Relaxed structures from a DFT study of interstitial Ga inside the layer in free-standing monolayer GaSe

They can include metastable forms and reference structures, such as a clean host or a free molecule. Learned potentials proposed many of the starting structures, and made any amorphous part.

A slab (Ga73Se72, charge -1), relaxed in r2SCAN+rVV10:
145
Lattice="22.5035 0 0 -11.2517 19.4886 0 0 0 21" pbc="T T F"
Se -1.909 5.592 8.01
Se -7.363 15.04 8.009
Se -0.062 2.242 8.146
Se 7.474 2.155 8.145
Se 11.23 2.164 8.141
Se 14.974 2.167 8.14
Se 18.703 2.226 8.134
Se 5.603 5.396 8.145
Se 9.359 5.404 8.144
Se 13.112 5.412 8.143
Se 16.859 5.447 8.134
Se 7.49 8.644 8.141
Se -3.761 8.703 8.129
Se 0.016 8.7 8.137
Se 3.751 8.667 8.134
Se 11.243 8.651 8.142
Se 14.999 8.66 8.133
Se -5.596 11.88 8.129
Se -1.855 11.921 8.132
Se 1.891 11.926 8.136
Se 5.63 11.906 8.145
Se 9.364 11.886 8.14
Se 13.146 11.878 8.134
Se 7.495 15.146 8.101
Se 11.279 15.087 8.135
Se -3.71 15.152 8.137
Se 0.022 15.163 8.136
Se -9.341 18.314 8.145
Se -1.87 18.403 8.134
Se 1.873 18.412 8.145
Se 5.612 18.408 8.1
Se 3.699 2.136 8.178
Se 1.866 5.421 8.156
Se 3.77 15.17 8.156
Se -5.624 18.394 8.156
Se 9.407 18.426 8.237
Ga -1.923 3.462 9.21
Ga -9.213 16.093 9.21
Ga 11.248 -0.002 9.3
Ga 18.717 0.047 9.334
Ga 1.806 3.238 9.318
Ga 5.584 3.224 9.303
Ga 9.35 3.237 9.301
Ga 13.107 3.244 9.301
Ga 16.84 3.28 9.289
Ga -3.761 6.545 9.283
Ga -0.02 6.524 9.278
Ga 3.736 6.503 9.299
Ga 7.478 6.48 9.301
Ga 11.236 6.488 9.301
Ga 14.988 6.506 9.299
Ga 5.622 9.742 9.3
Ga 9.363 9.73 9.3
Ga 13.128 9.728 9.299
Ga 16.873 9.742 9.305
Ga -1.873 9.76 9.292
Ga 1.889 9.766 9.299
Ga 11.261 12.946 9.288
Ga -7.464 12.96 9.282
Ga -3.735 12.987 9.292
Ga 0.016 13.002 9.298
Ga 3.763 13.003 9.302
Ga 7.502 13.011 9.295
Ga -5.612 16.209 9.277
Ga -1.85 16.242 9.299
Ga 1.89 16.247 9.302
Ga 9.397 16.189 9.333
Ga 5.664 16.264 9.297
Ga -7.545 19.434 9.317
Ga -3.752 19.473 9.299
Ga 3.766 19.48 9.295
Ga 21.299 0.901 9.964
Ga 11.431 17.996 9.963
Ga 5.607 3.237 11.733
Ga 9.361 3.239 11.732
Ga 13.116 3.243 11.731
Ga 20.611 3.239 11.655
Ga 16.856 3.265 11.717
Ga -3.737 6.504 11.72
Ga -0.037 6.495 11.717
Ga 3.744 6.509 11.728
Ga 7.486 6.486 11.732
Ga 11.242 6.49 11.733
Ga 14.995 6.502 11.729
Ga 5.623 9.744 11.73
Ga 9.368 9.736 11.731
Ga 13.129 9.735 11.728
Ga 16.874 9.742 11.732
Ga -1.876 9.752 11.723
Ga 1.881 9.754 11.729
Ga -7.487 13.001 11.72
Ga -3.744 12.987 11.723
Ga 0.009 12.997 11.73
Ga 3.758 12.997 11.731
Ga 7.502 13.014 11.732
Ga 11.256 12.965 11.717
Ga -5.645 16.207 11.717
Ga -1.864 16.239 11.729
Ga 1.883 16.244 11.731
Ga 13.11 16.23 11.653
Ga 5.656 16.258 11.742
Ga -7.5 19.466 11.75
Ga -3.742 19.476 11.727
Ga -0.001 19.485 11.73
Ga 3.771 19.477 11.733
Ga 18.756 0.016 11.752
Ga 1.857 3.259 11.75
Ga 9.393 16.233 11.751
Ga 0.042 0.023 11.973
Se 3.739 2.157 12.897
Se 7.489 2.155 12.891
Se 11.24 2.163 12.891
Se 14.991 2.166 12.884
Se 18.738 2.204 12.866
Se -1.891 5.441 12.902
Se 1.865 5.445 12.878
Se 5.611 5.407 12.891
Se 9.365 5.406 12.891
Se 13.12 5.411 12.889
Se 16.874 5.431 12.876
Se -3.751 8.671 12.882
Se 0.001 8.67 12.872
Se 3.751 8.67 12.895
Se 7.494 8.652 12.891
Se 11.247 8.656 12.889
Se 15 8.66 12.896
Se -5.618 11.905 12.882
Se -1.867 11.914 12.886
Se 1.881 11.916 12.892
Se 5.631 11.906 12.885
Se 9.373 11.899 12.883
Se 13.142 11.897 12.875
Se -7.486 15.13 12.902
Se 7.484 15.14 12.936
Se 11.279 15.124 12.866
Se -3.742 15.153 12.871
Se 0.009 15.159 12.893
Se 3.76 15.162 12.878
Se -5.603 18.38 12.877
Se -1.868 18.401 12.895
Se 1.875 18.411 12.885
Se 5.602 18.399 12.937
Se -0.019 2.286 12.991
Se -9.28 18.328 12.991
Se 9.327 18.376 12.972

A slab (Ga73Se72, charge -2, net moment 1 μB), relaxed in r2SCAN+rVV10:
145
Lattice="22.5035 0 0 -11.2517 19.4886 0 0 0 21" pbc="T T F"
Se 9.223 18.205 7.725
Se -1.884 5.609 7.967
Se 7.412 15.045 7.985
Se -7.44 15.098 8.024
Se -9.33 18.365 8.001
Se 5.61 18.409 8.028
Se 7.466 2.164 8.131
Se 11.234 2.164 8.106
Se 14.995 2.16 8.07
Se 18.792 2.214 8.111
Se -0.037 2.251 8.146
Se 5.602 5.393 8.14
Se 9.36 5.4 8.118
Se 13.122 5.406 8.094
Se 16.883 5.426 8.08
Se 7.484 8.632 8.114
Se 11.245 8.641 8.097
Se -3.763 8.708 8.086
Se 0.016 8.7 8.115
Se 3.739 8.651 8.111
Se 15.006 8.653 8.085
Se -5.616 11.904 8.081
Se -1.873 11.927 8.092
Se 1.872 11.918 8.097
Se 5.597 11.862 8.086
Se 9.354 11.866 8.069
Se 13.144 11.873 8.07
Se 11.268 15.083 8.057
Se -3.744 15.167 8.1
Se -0.007 15.165 8.092
Se 3.73 15.152 8.075
Se -1.887 18.411 8.102
Se 1.862 18.409 8.086
Se 3.678 2.163 8.239
Se 1.869 5.406 8.194
Se -5.648 18.42 8.153
Ga 9.301 16.211 9.097
Ga 13.136 3.232 9.245
Ga 16.888 3.238 9.223
Ga -1.872 3.49 9.222
Ga -3.746 6.539 9.234
Ga 15.013 6.489 9.242
Ga 13.132 9.73 9.243
Ga 11.248 12.949 9.209
Ga -7.492 12.988 9.232
Ga -3.755 13 9.248
Ga 3.752 12.999 9.244
Ga 7.471 12.967 9.228
Ga -9.339 16.225 9.186
Ga -5.647 16.228 9.25
Ga 1.876 16.245 9.241
Ga 5.641 16.254 9.187
Ga 7.672 19.433 9.153
Ga 3.784 19.466 9.222
Ga 5.586 3.231 9.316
Ga 9.355 3.233 9.273
Ga -0.022 6.53 9.275
Ga 3.736 6.503 9.301
Ga 7.479 6.475 9.282
Ga 11.249 6.482 9.258
Ga 5.608 9.727 9.269
Ga 9.365 9.729 9.251
Ga -5.633 9.758 9.251
Ga -1.878 9.764 9.254
Ga 1.884 9.764 9.274
Ga 0.001 13.004 9.254
Ga -1.876 16.246 9.259
Ga -7.608 19.431 9.312
Ga -3.764 19.48 9.28
Ga -0.002 19.48 9.255
Ga 1.765 3.229 9.401
Ga 11.224 18.179 9.688
Ga 21.459 0.943 10.066
Ga 9.433 16.348 11.532
Ga 16.887 3.243 11.647
Ga 11.251 12.978 11.634
Ga -9.381 16.279 11.621
Ga 5.666 16.254 11.628
Ga 7.61 19.458 11.588
Ga -1.796 3.131 11.664
Ga 5.607 3.241 11.743
Ga 9.368 3.237 11.705
Ga 13.142 3.234 11.676
Ga -3.712 6.49 11.671
Ga -0.046 6.496 11.717
Ga 3.753 6.529 11.726
Ga 7.489 6.488 11.713
Ga 11.255 6.489 11.689
Ga 15.017 6.49 11.672
Ga -5.626 9.748 11.677
Ga 9.373 9.747 11.681
Ga 13.132 9.742 11.674
Ga -1.88 9.757 11.685
Ga 1.88 9.76 11.703
Ga 5.626 9.761 11.698
Ga -7.496 13.002 11.666
Ga -3.753 12.995 11.68
Ga 0.004 13.003 11.686
Ga 3.761 13.005 11.675
Ga 7.509 13.028 11.659
Ga -5.644 16.22 11.687
Ga -1.868 16.243 11.689
Ga 1.891 16.246 11.671
Ga -3.735 19.482 11.706
Ga 0.015 19.48 11.685
Ga 3.794 19.474 11.655
Ga 1.791 3.269 11.849
Ga -7.525 19.445 11.752
Ga 0.238 0.203 12.031
Se 11.24 15.16 12.722
Se 18.747 2.139 12.765
Se 11.261 2.162 12.842
Se 15.013 2.157 12.824
Se 13.137 5.406 12.833
Se 16.891 5.413 12.814
Se -3.757 8.671 12.829
Se -0.006 8.691 12.847
Se 11.254 8.659 12.837
Se 15.003 8.656 12.835
Se -5.626 11.907 12.834
Se -1.875 11.924 12.842
Se 1.882 11.932 12.847
Se 5.639 11.93 12.835
Se 9.377 11.913 12.82
Se 13.127 11.907 12.818
Se -7.497 15.13 12.847
Se -3.744 15.155 12.838
Se 0.013 15.166 12.841
Se 3.774 15.172 12.807
Se 7.532 15.184 12.783
Se 1.898 18.41 12.827
Se 5.652 18.396 12.801
Se 3.743 2.151 12.894
Se 7.506 2.158 12.881
Se -1.899 5.432 12.875
Se 5.622 5.421 12.892
Se 9.382 5.41 12.857
Se 1.881 5.506 12.893
Se 3.76 8.7 12.879
Se 7.503 8.665 12.852
Se -5.586 18.384 12.856
Se -1.852 18.403 12.859
Se 9.42 18.409 12.865
Se -9.229 18.282 13.061
Se -0.003 2.441 13.275

A slab (Ga73Se72, charge -2, net moment 1 μB), relaxed in r2SCAN+rVV10:
145
Lattice="22.5035 0 0 -11.2517 19.4886 0 0 0 21" pbc="T T F"
Se 9.133 18.378 7.731
Se -0.016 2.222 8.01
Se -1.896 5.504 8.018
Se -7.331 15.05 7.953
Se 7.5 15.146 8.031
Se 5.486 18.387 7.985
Se 7.47 2.156 8.137
Se 11.217 2.166 8.111
Se 14.955 2.169 8.069
Se 18.698 2.217 8.058
Se 5.605 5.383 8.129
Se 9.356 5.407 8.115
Se 13.106 5.419 8.094
Se 16.855 5.446 8.069
Se 7.49 8.648 8.104
Se -3.751 8.675 8.079
Se 0.012 8.666 8.098
Se 3.748 8.65 8.1
Se 11.242 8.662 8.092
Se 14.996 8.67 8.082
Se -5.591 11.876 8.082
Se -1.859 11.905 8.089
Se 1.877 11.902 8.09
Se 5.622 11.898 8.085
Se 9.368 11.907 8.07
Se 13.14 11.91 8.077
Se 3.736 15.145 8.075
Se -3.708 15.153 8.11
Se 0.006 15.152 8.095
Se 11.311 15.166 8.106
Se -9.325 18.326 8.146
Se -1.89 18.403 8.108
Se 1.821 18.406 8.085
Se 3.709 2.102 8.237
Se 1.874 5.387 8.151
Se -5.637 18.406 8.191
Ga 7.441 19.437 9.099
Ga 13.107 3.247 9.249
Ga -1.871 3.302 9.179
Ga 16.839 3.267 9.21
Ga -3.751 6.509 9.23
Ga -0.021 6.488 9.248
Ga 14.992 6.509 9.241
Ga -5.618 9.733 9.248
Ga -1.871 9.739 9.246
Ga 9.366 9.76 9.243
Ga 13.125 9.758 9.239
Ga -7.461 12.978 9.228
Ga 3.754 12.992 9.24
Ga 7.499 13.035 9.221
Ga 11.248 13.008 9.221
Ga -9.161 16.112 9.215
Ga 1.882 16.24 9.243
Ga 5.647 16.248 9.187
Ga 9.422 16.421 9.159
Ga 3.715 19.476 9.227
Ga 1.772 3.186 9.313
Ga 5.589 3.221 9.314
Ga 9.346 3.241 9.279
Ga 3.735 6.49 9.278
Ga 7.476 6.485 9.27
Ga 11.237 6.502 9.256
Ga 1.88 9.744 9.257
Ga 5.616 9.748 9.253
Ga -3.735 12.981 9.25
Ga 0.01 12.989 9.252
Ga -5.608 16.204 9.269
Ga -1.854 16.239 9.271
Ga -3.753 19.474 9.298
Ga -0.024 19.482 9.267
Ga -7.576 19.4 9.398
Ga 21.354 0.635 9.701
Ga 11.546 18.105 10.064
Ga 18.87 -0.001 11.534
Ga -1.847 3.223 11.613
Ga 16.864 3.257 11.634
Ga 11.251 13.005 11.646
Ga 5.656 16.27 11.628
Ga 9.399 16.342 11.592
Ga 5.611 3.238 11.74
Ga 9.363 3.244 11.71
Ga 13.127 3.246 11.68
Ga -3.74 6.498 11.664
Ga -0.029 6.491 11.685
Ga 3.752 6.515 11.705
Ga 7.487 6.497 11.702
Ga 11.246 6.505 11.686
Ga 15.002 6.504 11.672
Ga -5.625 9.746 11.675
Ga -1.875 9.743 11.678
Ga 1.88 9.751 11.688
Ga 5.625 9.764 11.683
Ga 9.371 9.766 11.674
Ga 13.128 9.762 11.669
Ga -7.49 13.037 11.666
Ga -3.743 12.984 11.682
Ga 0.01 12.993 11.684
Ga 3.762 13.005 11.67
Ga 7.509 13.038 11.654
Ga -5.656 16.201 11.711
Ga -1.861 16.238 11.701
Ga 1.891 16.244 11.674
Ga -9.453 16.376 11.656
Ga -3.721 19.476 11.723
Ga 0.014 19.482 11.696
Ga 3.785 19.478 11.658
Ga 1.828 3.253 11.751
Ga -7.522 19.412 11.847
Ga 0.288 0.107 12.03
Se 18.748 2.158 12.723
Se 15.004 2.166 12.819
Se -1.898 5.431 12.844
Se 13.125 5.419 12.834
Se 16.875 5.419 12.816
Se -3.754 8.666 12.831
Se 0 8.671 12.836
Se 7.501 8.673 12.84
Se 11.25 8.676 12.831
Se 14.997 8.668 12.833
Se -5.624 11.905 12.824
Se -1.865 11.905 12.84
Se 1.888 11.918 12.84
Se 5.639 11.929 12.827
Se 9.373 11.924 12.822
Se 13.134 11.923 12.81
Se -3.732 15.14 12.842
Se 0.021 15.154 12.845
Se 3.773 15.173 12.807
Se 7.502 15.184 12.804
Se 11.225 15.165 12.769
Se 1.898 18.408 12.834
Se 5.662 18.421 12.785
Se 3.736 2.17 12.893
Se 7.506 2.16 12.888
Se 11.255 2.167 12.85
Se 5.622 5.424 12.878
Se 9.375 5.422 12.854
Se 1.875 5.462 12.855
Se 3.759 8.686 12.857
Se -7.505 15.135 12.869
Se -5.544 18.366 12.889
Se -1.838 18.396 12.876
Se 9.398 18.44 12.863
Se -0.035 2.358 13.056
Se -9.143 18.277 13.269

A slab (Ga73Se72, net moment 1 μB), relaxed in r2SCAN+rVV10:
145
Lattice="22.5035 0 0 -11.2517 19.4886 0 0 0 21" pbc="T T F"
Se 3.742 2.211 7.074
Se 7.498 2.163 7.126
Se 11.254 2.165 7.138
Se 1.872 5.424 7.142
Se 5.631 5.426 7.134
Se 9.378 5.415 7.138
Se 13.129 5.414 7.148
Se 3.751 8.668 7.145
Se 7.505 8.669 7.143
Se -3.743 15.149 7.142
Se 0.007 15.155 7.145
Se 7.498 15.156 7.137
Se -9.327 18.433 7.113
Se -5.59 18.375 7.073
Se -1.861 18.403 7.134
Se 1.884 18.405 7.143
Se 0 2.169 7.156
Se 15.005 2.165 7.153
Se 18.752 2.17 7.151
Se -1.876 5.413 7.155
Se 16.879 5.413 7.156
Se -3.751 8.661 7.157
Se -0.002 8.665 7.151
Se 11.253 8.663 7.152
Se 15.003 8.662 7.155
Se -5.626 11.909 7.155
Se -1.873 11.906 7.151
Se 1.877 11.911 7.151
Se 5.629 11.913 7.152
Se 9.381 11.917 7.152
Se 13.131 11.907 7.152
Se -7.499 15.156 7.158
Se 3.755 15.159 7.153
Se 11.279 15.173 7.178
Se 5.635 18.406 7.152
Se 9.404 18.421 7.179
Ga 0.073 0.002 8.307
Ga 3.837 0.049 8.276
Ga 11.254 -0.001 8.299
Ga 15.004 -0.002 8.309
Ga 18.76 0.006 8.306
Ga -1.874 3.248 8.313
Ga 5.612 3.244 8.276
Ga 9.37 3.244 8.291
Ga 13.122 3.247 8.305
Ga 16.876 3.249 8.314
Ga 1.891 3.253 8.293
Ga -3.749 6.496 8.315
Ga 0.003 6.5 8.31
Ga 3.754 6.498 8.298
Ga 7.502 6.498 8.299
Ga 11.249 6.492 8.305
Ga 15.001 6.495 8.313
Ga -5.625 9.745 8.315
Ga -1.873 9.745 8.314
Ga 1.876 9.744 8.309
Ga 5.628 9.743 8.307
Ga 9.376 9.746 8.308
Ga 13.127 9.742 8.314
Ga -7.5 12.993 8.313
Ga -3.746 12.993 8.31
Ga 0.001 12.993 8.309
Ga 3.751 12.992 8.311
Ga 7.503 12.994 8.309
Ga 11.261 12.994 8.307
Ga -1.872 16.242 8.299
Ga 1.876 16.242 8.307
Ga 5.629 16.241 8.309
Ga 9.373 16.238 8.282
Ga -9.34 16.301 8.309
Ga -5.613 16.252 8.293
Ga -3.761 19.478 8.276
Ga 0.056 0.005 10.739
Ga 14.985 -0.001 10.74
Ga 18.686 0.023 10.739
Ga 1.896 3.246 10.728
Ga 5.605 3.223 10.708
Ga 9.366 3.242 10.722
Ga 13.117 3.247 10.737
Ga 20.627 3.244 10.743
Ga 16.869 3.251 10.746
Ga -3.75 6.495 10.747
Ga 0.003 6.495 10.742
Ga 3.755 6.493 10.73
Ga 7.494 6.488 10.73
Ga 11.245 6.488 10.737
Ga 14.998 6.493 10.744
Ga -5.627 9.745 10.747
Ga -1.874 9.745 10.745
Ga 1.875 9.741 10.741
Ga 5.624 9.737 10.738
Ga 9.367 9.729 10.74
Ga 13.126 9.735 10.746
Ga 11.238 12.923 10.74
Ga -3.751 12.995 10.742
Ga -0.003 12.993 10.741
Ga 3.744 12.988 10.742
Ga 7.491 12.985 10.743
Ga 14.999 12.993 10.743
Ga -1.876 16.245 10.73
Ga 1.869 16.242 10.739
Ga 5.615 16.235 10.743
Ga 9.335 16.213 10.704
Ga -9.347 16.286 10.742
Ga -5.617 16.259 10.728
Ga -7.554 19.459 10.716
Ga -3.783 19.483 10.708
Ga -0.01 19.486 10.731
Se 9.37 18.404 11.846
Se 0.01 2.166 11.892
Se 3.75 2.153 11.888
Se 7.49 2.159 11.87
Se 11.241 2.164 11.89
Se 14.994 2.164 11.9
Se 18.748 2.168 11.914
Se -1.874 5.408 11.904
Se 1.88 5.412 11.892
Se 5.624 5.399 11.879
Se 9.371 5.405 11.89
Se 13.121 5.41 11.9
Se 16.875 5.414 11.907
Se -3.751 8.661 11.906
Se 0.001 8.66 11.904
Se 3.751 8.657 11.897
Se 7.496 8.651 11.9
Se 11.247 8.654 11.9
Se 15.001 8.658 11.907
Se -5.63 11.913 11.904
Se -1.876 11.911 11.904
Se 1.871 11.907 11.902
Se 5.621 11.904 11.901
Se 9.358 11.891 11.912
Se 13.127 11.903 11.913
Se -7.496 15.166 11.892
Se -3.749 15.163 11.893
Se -0.004 15.16 11.897
Se 3.744 15.156 11.901
Se 7.495 15.154 11.915
Se 11.246 15.152 11.852
Se -5.638 18.412 11.888
Se -1.889 18.412 11.878
Se 1.864 18.406 11.9
Se 5.602 18.399 11.913
Se -9.477 18.348 12.058
Ga 10.888 17.124 13.927

A slab (Ga73Se72, net moment 1 μB), relaxed in HSE06:
145
Lattice="22.6561 0 0 -11.328 19.6207 0 0 0 21" pbc="T T F"
Se 3.767 2.243 7.039
Se -5.615 18.492 7.039
Se 7.551 2.179 7.108
Se 11.333 2.181 7.122
Se 15.109 2.181 7.141
Se 18.883 2.183 7.148
Se -1.887 5.448 7.147
Se 1.883 5.463 7.133
Se 5.671 5.467 7.119
Se 9.443 5.454 7.122
Se 13.22 5.453 7.135
Se 16.995 5.451 7.146
Se -3.776 8.72 7.148
Se -0.002 8.723 7.14
Se 3.777 8.729 7.13
Se 7.557 8.732 7.129
Se 11.331 8.724 7.141
Se 15.106 8.722 7.147
Se -5.666 11.993 7.148
Se -1.887 11.987 7.14
Se 1.89 11.992 7.137
Se 5.668 11.994 7.139
Se 9.448 12.001 7.145
Se 13.22 11.992 7.149
Se -3.768 15.25 7.133
Se 0.008 15.257 7.13
Se 3.781 15.262 7.139
Se 7.55 15.259 7.127
Se -1.87 18.528 7.119
Se 1.9 18.53 7.129
Se 5.677 18.532 7.145
Se -9.382 18.564 7.116
Se 0.003 2.175 7.161
Se -7.555 15.265 7.161
Se 11.359 15.281 7.182
Se 9.473 18.547 7.182
Ga 3.896 0.069 8.248
Ga 5.648 3.266 8.249
Ga -3.788 19.609 8.249
Ga 11.333 0 8.277
Ga 15.106 0 8.29
Ga 18.889 0.006 8.297
Ga -1.884 3.27 8.303
Ga 1.912 3.275 8.275
Ga 9.434 3.267 8.267
Ga 13.212 3.27 8.284
Ga 16.992 3.272 8.298
Ga -3.773 6.54 8.299
Ga 0.003 6.545 8.294
Ga 3.781 6.544 8.278
Ga 7.554 6.545 8.277
Ga 11.326 6.537 8.284
Ga 15.104 6.54 8.295
Ga -5.663 9.813 8.3
Ga -1.885 9.812 8.296
Ga 1.889 9.811 8.289
Ga 5.666 9.81 8.286
Ga 9.441 9.812 8.29
Ga 13.217 9.809 8.299
Ga -7.55 13.084 8.303
Ga -3.77 13.081 8.294
Ga 0.001 13.082 8.289
Ga 3.776 13.081 8.289
Ga 7.553 13.083 8.29
Ga 11.338 13.085 8.297
Ga 9.436 16.348 8.27
Ga -9.402 16.425 8.309
Ga -5.648 16.369 8.275
Ga -1.882 16.353 8.278
Ga 1.888 16.353 8.286
Ga 5.667 16.35 8.29
Ga -11.245 19.617 8.308
Ga 11.319 -0.001 10.732
Ga 15.082 0.001 10.746
Ga 5.643 3.244 10.706
Ga 1.92 3.264 10.735
Ga 9.431 3.265 10.722
Ga 13.206 3.27 10.741
Ga 0.005 6.539 10.75
Ga 3.783 6.537 10.734
Ga 7.547 6.533 10.732
Ga 11.323 6.531 10.741
Ga 1.888 9.807 10.746
Ga 5.662 9.802 10.742
Ga 9.43 9.791 10.746
Ga -3.775 13.086 10.75
Ga -0.002 13.083 10.746
Ga 3.769 13.077 10.745
Ga 7.541 13.069 10.748
Ga 5.648 16.347 10.748
Ga 9.393 16.324 10.715
Ga -5.653 16.381 10.735
Ga -1.887 16.358 10.734
Ga 1.879 16.353 10.742
Ga -7.598 19.594 10.716
Ga -3.809 19.616 10.706
Ga 18.807 0.027 10.755
Ga -1.887 3.268 10.757
Ga 16.983 3.276 10.755
Ga -3.774 6.539 10.756
Ga 15.101 6.538 10.751
Ga -5.663 9.813 10.756
Ga -1.885 9.812 10.752
Ga 13.216 9.8 10.756
Ga 11.314 13.004 10.755
Ga -7.553 13.083 10.757
Ga -9.418 16.401 10.769
Ga -11.273 19.615 10.769
Se 0.015 2.182 11.895
Se 3.785 2.173 11.892
Se 7.542 2.175 11.86
Se 11.318 2.18 11.886
Se 15.094 2.18 11.9
Se 18.873 2.186 11.92
Se -1.885 5.448 11.908
Se 1.896 5.448 11.89
Se 5.666 5.438 11.872
Se 9.435 5.441 11.886
Se 13.211 5.447 11.898
Se 16.99 5.452 11.908
Se -3.775 8.721 11.907
Se 0.002 8.72 11.904
Se 3.776 8.716 11.895
Se 7.546 8.709 11.898
Se 11.323 8.711 11.9
Se 15.105 8.717 11.908
Se -5.665 11.994 11.908
Se -1.887 11.993 11.904
Se 1.885 11.989 11.899
Se 5.657 11.984 11.899
Se 9.419 11.967 11.914
Se 13.218 11.981 11.92
Se 11.312 15.244 11.856
Se -7.543 15.273 11.895
Se -3.774 15.268 11.89
Se -0.004 15.263 11.895
Se 3.767 15.258 11.899
Se 7.536 15.252 11.911
Se -5.666 18.542 11.892
Se -1.898 18.539 11.873
Se 1.875 18.531 11.898
Se 5.633 18.525 11.914
Se 9.417 18.525 11.857
Se -9.592 18.443 12.126
Ga 11.086 17.301 13.961

A slab (Ga73Se72, charge +1), relaxed in HSE06:
145
Lattice="22.6561 0 0 -11.328 19.6207 0 0 0 21" pbc="T T F"
Se -1.883 5.554 8.041
Se -9.332 18.461 8.038
Se 5.57 18.462 8.037
Se 3.796 2.164 8.113
Se 7.564 2.171 8.115
Se 11.328 2.171 8.116
Se 15.096 2.164 8.115
Se 5.672 5.44 8.118
Se 9.446 5.441 8.116
Se 13.219 5.44 8.119
Se 1.897 5.453 8.114
Se 16.994 5.453 8.115
Se -3.779 8.732 8.121
Se 0.015 8.732 8.12
Se 3.786 8.713 8.115
Se 7.56 8.708 8.116
Se 11.332 8.708 8.116
Se 15.105 8.713 8.115
Se -5.656 11.98 8.11
Se -1.882 11.984 8.116
Se 1.892 11.981 8.111
Se 5.668 11.973 8.115
Se 9.446 11.976 8.118
Se 13.223 11.973 8.115
Se -7.53 15.229 8.119
Se -3.765 15.246 8.116
Se 0.002 15.246 8.116
Se 3.767 15.23 8.121
Se 7.547 15.239 8.115
Se 11.344 15.24 8.114
Se -5.632 18.516 8.119
Se -1.881 18.517 8.11
Se 1.87 18.516 8.121
Se 0.016 2.175 8.188
Se 18.875 2.175 8.188
Se 9.445 18.508 8.188
Ga -1.884 3.456 9.227
Ga -11.15 19.511 9.223
Ga 7.385 19.511 9.226
Ga 1.945 3.288 9.278
Ga 5.686 3.264 9.272
Ga 9.446 3.266 9.273
Ga 13.205 3.264 9.273
Ga 16.947 3.288 9.279
Ga 3.794 6.54 9.272
Ga 7.562 6.532 9.273
Ga 11.329 6.532 9.273
Ga 15.097 6.541 9.273
Ga -3.79 6.566 9.27
Ga 0.024 6.566 9.269
Ga -1.882 9.814 9.273
Ga 1.909 9.813 9.274
Ga 5.676 9.795 9.273
Ga 9.446 9.794 9.273
Ga 13.215 9.795 9.273
Ga 16.983 9.812 9.274
Ga 3.778 13.05 9.274
Ga 15.114 13.049 9.273
Ga -3.771 13.068 9.273
Ga 0.007 13.069 9.273
Ga 7.554 13.052 9.272
Ga 11.337 13.053 9.272
Ga -9.411 16.305 9.268
Ga -5.645 16.332 9.272
Ga -1.882 16.34 9.273
Ga 1.881 16.332 9.274
Ga 5.647 16.306 9.269
Ga 9.446 16.282 9.278
Ga -7.503 19.607 9.267
Ga -3.75 19.616 9.274
Ga -0.013 19.616 9.274
Ga 3.742 19.606 9.269
Ga 20.774 1.073 10.495
Ga 1.944 3.287 11.725
Ga 5.686 3.264 11.729
Ga 9.446 3.266 11.73
Ga 13.205 3.264 11.731
Ga 16.948 3.288 11.727
Ga 3.794 6.54 11.73
Ga 7.562 6.531 11.73
Ga 11.329 6.531 11.731
Ga 15.097 6.54 11.731
Ga -3.788 6.565 11.734
Ga 0.024 6.566 11.733
Ga -1.882 9.814 11.728
Ga 1.909 9.813 11.729
Ga 5.676 9.795 11.73
Ga 9.446 9.794 11.73
Ga 13.216 9.795 11.73
Ga 16.983 9.812 11.73
Ga 15.114 13.05 11.729
Ga -3.771 13.069 11.73
Ga 0.007 13.069 11.73
Ga 3.778 13.05 11.73
Ga 7.554 13.052 11.73
Ga 11.338 13.053 11.73
Ga -9.412 16.306 11.732
Ga -5.645 16.332 11.727
Ga -1.882 16.34 11.73
Ga 1.881 16.332 11.729
Ga 5.647 16.307 11.733
Ga 9.446 16.282 11.726
Ga -7.504 19.606 11.732
Ga -3.75 19.616 11.729
Ga -0.013 19.616 11.73
Ga 3.743 19.606 11.734
Ga -1.883 3.452 11.777
Ga -11.153 19.511 11.774
Ga 7.389 19.513 11.776
Se 0.016 2.174 12.814
Se 18.875 2.174 12.816
Se 9.447 18.508 12.814
Se 3.797 2.163 12.887
Se 7.563 2.171 12.887
Se 11.328 2.171 12.888
Se 15.095 2.164 12.888
Se 5.671 5.44 12.884
Se 9.446 5.441 12.887
Se 13.22 5.44 12.885
Se 1.896 5.453 12.887
Se 16.995 5.454 12.889
Se -3.779 8.732 12.882
Se 0.014 8.732 12.882
Se 3.786 8.712 12.888
Se 7.559 8.708 12.887
Se 11.332 8.708 12.887
Se 15.105 8.713 12.888
Se -5.656 11.98 12.892
Se -1.882 11.985 12.886
Se 1.892 11.981 12.892
Se 5.669 11.973 12.888
Se 9.446 11.977 12.885
Se 13.223 11.974 12.887
Se -7.531 15.231 12.881
Se -3.766 15.247 12.886
Se 0.001 15.247 12.887
Se 3.767 15.231 12.882
Se 7.546 15.239 12.887
Se 11.346 15.24 12.887
Se -5.634 18.515 12.881
Se -1.882 18.517 12.893
Se 1.87 18.515 12.882
Se -1.882 5.551 12.959
Se -9.336 18.464 12.959
Se 5.573 18.464 12.963
